Relaxed structures: amorphous Ta45Si35La20 oxynitride with 40% N

A learned potential made each cell by melting and quenching, and set its density. DFT then relaxed only the atoms.

A cell of the glass (La5N20O30Si10Ta13), relaxed in r2SCAN:
78
Lattice="10.2947 0 0 0 10.2947 0 0 0 10.2947" pbc="T T T"
O 3.13 8.185 0.199
Si 1.976 9.313 0.341
O 9.684 4.672 0.385
O 5.537 4.8 0.384
Si 0.131 6.062 0.838
Si 6.519 6.067 0.808
Ta 0.968 3.411 0.855
O 5.152 10.132 0.854
N 5.523 7.456 0.956
O 1.623 5.465 1.085
O 2.793 2.87 1.192
Ta 4.125 1.481 1.277
O 2.613 0.175 1.392
N 0.822 8.724 1.415
Si 9.544 9.419 1.371
N 8.274 8.297 1.62
La 3.554 6.467 2.042
N 7.232 5.772 2.293
O 9.939 6.32 2.408
N 0.17 3.001 2.543
N 9.831 0.253 2.616
Si 8.421 6.907 2.617
La 6.249 9.195 2.674
O 7.83 2.108 2.935
N 4.969 1.815 2.971
Si 9.437 1.795 3.147
Ta 1.386 9.691 3.198
O 2.588 8.107 3.541
Ta 6.515 3.144 3.949
O 2.42 5.459 3.941
O 5.297 7.497 3.882
N 2.384 0.79 3.994
N 5.083 4.64 4.011
N 8.167 7.306 4.303
La 0.148 4.467 4.541
Ta 6.442 6.131 4.615
Ta 3.843 1.663 4.723
O 7.756 4.391 4.651
O 0.476 8.956 4.69
O 9.654 1.915 4.835
Si 3.587 4.737 4.872
O 6.113 2.191 5.446
N 3.036 3.244 5.415
Ta 2.162 7.31 5.352
Ta 9.337 8.041 5.647
N 0.382 6.652 5.736
O 8.626 9.93 5.707
O 4.247 0.599 6.25
Si 9.498 0.939 6.16
N 3.352 5.829 6.237
N 6.098 6.092 6.418
N 2.564 8.613 6.599
O 0.607 3.934 6.74
O 0.652 0.485 6.848
Si 4.703 5.894 7.358
Ta 2.646 10.265 7.499
N 8.783 1.561 7.586
Ta 2.416 3.795 7.564
O 8.882 7.947 7.571
La 6.212 1.145 7.786
O 2.62 2.013 7.862
N 4.365 4.404 8.186
O 4.645 7.121 8.447
La 9.194 3.965 8.466
O 4.224 10.035 8.636
O 6.826 3.354 8.699
Ta 10.123 0.704 8.881
O 6.715 9.014 8.992
O 1.527 4.193 9.127
N 1.556 9.956 9.139
Si 5.411 3.789 9.387
Ta 8.405 8.025 9.37
Ta 4.953 8.494 9.693
O 7.479 6.355 9.783
O 10.051 7.077 9.935
N 0.056 2.18 9.965
O 4.959 2.308 9.996
N 9.112 9.816 10.034

A cell of the glass (La6N21O30Si10Ta13), relaxed in r2SCAN:
80
Lattice="10.4081 0 0 0 10.4081 0 0 0 10.4081" pbc="T T T"
N 0.336 1.789 0.052
Ta 8.834 2.495 0.09
N 4.576 10.016 0.22
N 7.999 0.843 0.405
O 4.009 7.461 0.434
N 7.536 7.968 0.534
Ta 7.883 6.129 0.639
O 9.834 6.289 0.688
O 2.061 9.109 0.791
Si 3.692 8.913 1.161
Ta 0.83 0.202 1.262
N 1.983 3.836 1.327
La 4.16 5.298 1.443
Ta 8.339 9.59 1.356
N 4.97 2.529 1.523
N 8.635 3.847 1.464
O 6.51 5.382 1.836
O 6.632 9.75 2.319
N 2.083 1.124 2.35
N 9.855 10.291 2.5
Si 2.085 2.769 2.645
O 2.212 6.704 2.565
La 0.259 5.49 2.837
N 3.822 8.886 2.896
Ta 7.627 4.07 3.128
Si 4.881 2.413 3.197
O 8.733 8.259 3.225
O 3.404 3.062 3.624
Si 2.617 7.89 3.642
O 0.851 3.25 3.674
N 8.398 5.625 3.83
O 5.961 3.429 3.852
Ta 5.745 9.484 3.914
O 4.942 0.958 3.953
O 8.734 2.773 4.125
N 1.252 8.755 4.389
N 5.875 7.506 4.548
Ta 9.684 9.545 4.47
O 0.343 0.94 4.66
Si 10.21 2.469 4.723
La 2.724 0.44 4.942
Ta 7.86 7.189 4.895
N 7.438 9.675 4.922
N 3.056 7.178 5.144
O 0.663 5.64 5.462
Si 4.58 7.651 5.694
N 9.576 7.927 5.681
O 4.537 9.327 5.717
Ta 1.11 7.418 6.074
O 0.017 3.104 6.187
O 9.161 0.257 6.321
O 7.461 6.141 6.445
Si 7.535 0.025 6.451
O 6.833 1.501 6.57
O 4.279 1.605 7.051
O 1.816 1 7.236
N 2.688 3.669 7.171
Ta 0.827 4.591 7.217
O 4.789 6.943 7.182
N 5.741 4.009 7.39
Si 5.732 2.301 7.454
N 2.03 6.171 7.593
Ta 3.872 5.164 7.717
O 0.953 8.51 7.74
Si 2.877 2.092 7.781
O 9.525 5.261 7.817
O 7.251 9.547 7.767
Ta 7.578 4.87 7.887
La 10.276 0.072 8.278
O 8.258 3.181 8.836
O 5.853 1.827 9.029
O 0.906 4.051 9.194
La 5.922 8.323 9.168
N 7.034 5.885 9.355
N 2.932 2.144 9.524
O 3.884 5.096 9.512
La 1.147 7.229 9.764
Si 1.598 3.036 10.258
Ta 4.621 1.486 10.403
O 10.018 9.324 10.389

A cell of the glass (La6N21O32Si11Ta13), relaxed in r2SCAN:
83
Lattice="10.5332 0 0 0 10.5332 0 0 0 10.5332" pbc="T T T"
Ta 7.741 0.046 0.157
Si 5.01 0.459 0.302
La 3.068 6.896 0.553
N 3.39 10.444 0.603
N 0.596 0.828 0.823
N 8.604 4.281 0.992
Si 8.465 6.067 1.089
N 9.924 7.053 1.207
N 6.231 0.341 1.537
N 1.449 3.522 1.592
N 8.496 9.653 1.754
La 4.947 3.52 1.856
N 4.51 5.803 2.05
Si 0.826 1.988 2.079
O 1.444 8.725 2.212
O 7.377 6.403 2.324
N 4.127 8.413 2.435
Ta 2.953 9.875 2.45
Si 8.708 3.538 2.587
Ta 10.121 8.614 2.604
Si 7.154 10.147 2.803
Ta 5.572 7.145 2.917
N 9.819 2.239 2.958
N 2.028 1.268 3.108
N 7.147 3.488 3.304
O 9.228 4.839 3.525
O 6.556 8.824 3.46
La 0.945 5.209 3.583
O 10.182 10.163 3.713
N 7.678 0.724 4.045
N 4.815 1.979 3.957
O 10.27 7.386 4.04
Si 9.407 1 4.204
O 3.432 10.109 4.531
Ta 7.418 5.172 4.565
Ta 2.98 1.677 4.706
N 5.774 6.325 4.709
Ta 6.47 2.136 4.829
O 2.002 3.518 4.827
O 3.304 5.694 5.354
N 9.687 1.222 5.845
O 6.936 3.923 5.843
O 8.477 6.155 5.804
O 0.467 5.452 6.009
Si 4.625 6.489 6.032
Si 2.844 4.283 6.052
N 1.998 0.855 6.219
O 3.905 3.073 6.245
Ta 10.16 7.334 6.197
O 1.316 8.365 6.199
O 9.054 8.759 6.198
Ta 2.811 9.468 6.293
N 4.225 8.083 6.53
O 6.316 1.361 6.561
Si 0.499 1.385 6.869
La 8.061 10.503 7.197
O 0.463 2.974 7.292
O 5.134 5.598 7.297
O 2.379 4.66 7.566
O 6.711 8.322 7.71
Ta 0.384 4.726 7.926
La 7.352 5.959 8.046
N 10.116 6.752 8.137
O 3.452 9.995 8.075
O 0.332 0.582 8.306
Ta 5.061 8.808 8.395
La 4.561 3.312 8.537
O 9.125 4.13 8.757
O 6.707 4.004 9.489
O 8.746 9.397 9.497
O 2.214 2.273 9.637
O 4.633 7.506 9.589
N 6.012 10.234 9.594
O 1.034 4.774 9.737
Ta 9.952 7.886 9.805
Ta 1.554 0.302 9.917
N 1.015 8.809 9.901
Si 8.193 3.528 9.984
O 8.236 1.869 10.172
O 7.971 6.644 10.187
O 3.455 4.426 10.434
O 4.907 2.05 10.522
Si 1.994 3.658 10.522

A cell of the glass (La5N20O30Si10Ta13), relaxed in r2SCAN:
78
Lattice="10.2947 0 0 0 10.2947 0 0 0 10.2947" pbc="T T T"
N 1.09 3.446 0.344
O 8.968 7.889 0.297
N 6.829 9.797 0.418
N 9.598 0.402 0.455
Si 6.57 1.203 0.488
N 4.919 1.766 0.467
Si 4.506 5.72 0.458
Ta 3.384 0.701 1.128
Ta 5.333 8.345 1.109
N 5.449 4.596 1.375
La 7.775 5.873 1.449
N 3.799 6.928 1.382
O 1.547 0.617 1.685
O 6.925 1.849 1.99
O 1.091 6.452 2.041
Si 10.243 0.432 2.064
N 4.27 9.64 2.232
Ta 5.267 2.944 2.266
Si 2.648 6.652 2.544
N 6.35 7.611 2.536
O 9.9 1.87 2.764
N 3.487 2.262 2.768
La 1.165 3.679 2.978
N 9.788 9.461 3.053
O 9.176 6.3 3.344
Ta 0.261 7.726 3.442
O 2.856 5.302 3.466
N 2.399 8.02 3.569
Si 3.68 9.146 3.792
O 5.631 2.92 4.244
Si 6.162 7.363 4.27
La 8.291 0.837 4.372
O 5.466 5.885 4.561
N 3.547 0.231 4.765
N 4.871 8.385 4.797
Ta 3.775 2.118 4.904
O 7.808 4.622 4.989
O 0.485 4.731 5.235
N 0.384 7.289 5.265
N 7.588 7.458 5.257
O 2.011 2.668 5.36
O 9.646 2.211 5.559
Ta 9.145 6.1 5.592
La 2.74 6.292 5.715
Ta 6.106 4.536 5.799
O 6.684 10.293 5.927
O 9.142 9.815 5.999
O 4.231 3.933 6.12
Ta 4.9 9.725 6.337
Ta 0.425 3.262 6.521
O 4.575 1.437 6.662
Ta 7.894 8.745 6.792
O 9.25 4.511 7.132
O 6.705 3.26 7.28
O 6.159 5.759 7.28
N 9.131 7.121 7.403
O 3.301 9.495 7.453
N 5.933 8.493 7.555
O 3.817 6.692 7.656
O 1.902 3.948 7.996
Si 5.35 6.974 8.117
N 9.918 2.319 8.295
La 4.288 2.884 8.362
Ta 8.221 3.38 8.475
O 8.715 9.302 8.644
O 1.261 8.75 8.886
Si 2.634 9.674 8.885
Ta 10.083 7.549 8.957
N 2.338 1.022 9.365
O 0.802 5.97 9.357
Si 1.707 4.598 9.515
O 7.314 2.016 9.581
Ta 0.571 1.754 9.837
O 8.247 4.653 9.78
O 3.329 4.85 9.914
N 5.579 6.784 9.861
O 3.688 9.372 10.123
Si 8.448 9.501 10.245

A cell of the glass (La7N20O31Si9Ta13), relaxed in r2SCAN:
80
Lattice="10.4339 0 0 0 10.4339 0 0 0 10.4339" pbc="T T T"
O 0.767 6.41 0.054
O 8.968 7.828 0.243
O 9.04 3.046 0.315
La 8.071 5.595 0.376
O 1.952 4.074 0.55
La 7.232 9.503 0.704
Ta 2.504 2.291 0.999
Ta 5.539 3.343 0.966
La 2.565 9.098 0.973
O 6.608 1.951 1.392
O 5.845 5.277 1.537
O 0.684 2.201 1.779
Si 9.661 3.018 1.81
Ta 1.351 5.511 1.887
N 9.757 4.696 2.207
N 3.215 5.677 2.304
O 2.854 0.779 2.357
N 4.007 3.034 2.517
Si 4.801 6.163 2.515
O 1.153 7.367 2.468
O 4.829 7.844 2.5
O 0.532 9.753 2.64
O 8.936 2.13 2.965
N 7.19 9.391 3.191
Si 3.761 1.598 3.482
Si 0.938 8.507 3.609
N 1.307 4.804 3.804
Ta 5.405 9.219 3.84
N 5.04 0.66 4.014
N 5.093 5.495 4.045
La 0.434 1.041 4.125
Ta 3.234 4.423 4.08
O 7.669 6.791 4.139
O 7.631 4.304 4.361
Ta 9.769 4.706 4.389
O 10.038 8.167 4.508
N 2.331 8.993 4.509
La 7.254 1.915 4.701
N 2.722 2.304 4.679
Si 6.669 5.603 4.703
Ta 8.183 8.725 4.719
O 8.7 0.053 5.215
N 9.903 3.08 5.369
N 6.125 8.693 5.509
N 3.119 4.588 6.063
N 9.772 5.655 6.07
N 6.368 5.945 6.367
Ta 2.411 9.262 6.422
Ta 2.532 2.909 6.571
O 6.331 3.138 6.617
O 1.041 0.092 6.697
Si 6.371 7.582 6.764
O 8.071 7.835 6.851
Ta 9.709 3.749 7.215
O 2.145 7.666 7.217
Si 9.051 6.524 7.346
O 3.798 10.076 7.473
O 3.79 2.194 7.695
N 1.026 3.378 7.841
Ta 6.3 4.524 7.794
N 8.76 2.243 7.98
O 5.478 7.9 8.046
N 8.356 5.228 8.235
O 10.116 7.291 8.309
O 4.661 5.047 8.455
La 2.502 5.736 8.504
La 0.272 0.761 8.858
Ta 4.222 0.719 9.046
O 6.159 1.081 9.027
Ta 7.723 2.066 9.539
Si 5.015 7.964 9.634
N 6.62 3.773 9.79
Si 10.36 7.689 9.881
O 0.795 9.041 9.874
N 2.403 0.908 10.048
O 3.606 7.245 9.964
O 8.692 0.459 10.101
N 4.721 9.59 10.145
O 4.238 2.483 10.331
O 6.354 7.442 10.392

A cell of the glass (La5N20O30Si10Ta13), relaxed in r2SCAN:
78
Lattice="10.2947 0 0 0 10.2947 0 0 0 10.2947" pbc="T T T"
Si 5.643 3.061 0.085
O 4.795 4.396 0.418
N 7.943 5.919 0.436
O 2.283 9.06 0.35
O 7.239 3.062 0.49
La 7.041 0.007 0.576
N 5 1.609 0.638
Ta 3.311 0.737 0.704
O 10.27 3.786 0.67
O 3.579 6.881 0.875
O 0.719 6.853 1.015
Ta 9.132 7.34 0.963
O 2.233 2.122 1.335
O 9.188 9.337 1.449
Ta 2.183 7.982 1.89
La 5.626 6.109 2.019
O 5.826 8.613 2.415
N 3.125 9.9 2.486
La 0.485 2.908 2.92
O 8.663 7.425 2.884
O 8.071 0.668 2.973
O 4.114 4.655 3.085
O 0.803 8.407 3.171
Si 4.505 9.013 3.234
O 6.043 2.43 3.322
Ta 9.488 9.47 3.308
N 3.505 7.583 3.543
O 1.118 4.964 3.609
O 0.524 0.565 3.725
Si 7.38 1.752 3.982
O 6.852 5.774 4.037
Ta 4.449 3.203 4.077
Ta 2.482 0.334 4.276
N 2.802 2.204 4.284
O 8.511 2.87 4.319
N 4.531 10.102 4.508
Ta 8.101 6.888 4.806
N 8.481 8.906 4.953
Si 0.846 5.325 5.143
Si 2.994 7.596 5.216
O 9.486 5.693 5.254
N 6.838 1.024 5.455
O 2.321 9.117 5.53
N 5.106 3.748 5.819
N 1.688 6.628 5.844
Si 5.338 0.201 5.909
O 0.83 3.866 5.946
O 4.396 7.325 6.064
Si 7.693 9.92 6.077
La 7.598 4.017 6.24
N 7.223 6.703 6.597
N 6.229 9.237 6.697
N 4.217 1.038 6.926
N 1.436 1.193 6.938
Si 5.758 7.576 6.949
O 8.749 0.325 7.065
Si 1.312 2.929 7.213
Ta 4.363 2.941 7.382
Si 2.791 0.345 7.685
Ta 0.999 7.354 7.743
O 3.257 9.076 7.937
N 2.69 3.61 7.95
Ta 10.16 0.57 8.245
O 0.022 2.886 8.231
O 9.708 6.503 8.193
N 0.56 9.149 8.306
O 8.089 4.362 8.436
N 5.571 7.154 8.637
O 5.691 3.022 8.695
Ta 7.679 6.626 8.891
N 2.337 6.665 8.859
O 2.664 0.955 9.194
Ta 3.879 7.962 9.396
N 9.025 1.264 9.748
N 8.204 8.238 9.676
Ta 8.935 3.192 9.79
La 2.347 4.764 10.278
O 4.771 9.387 10.276
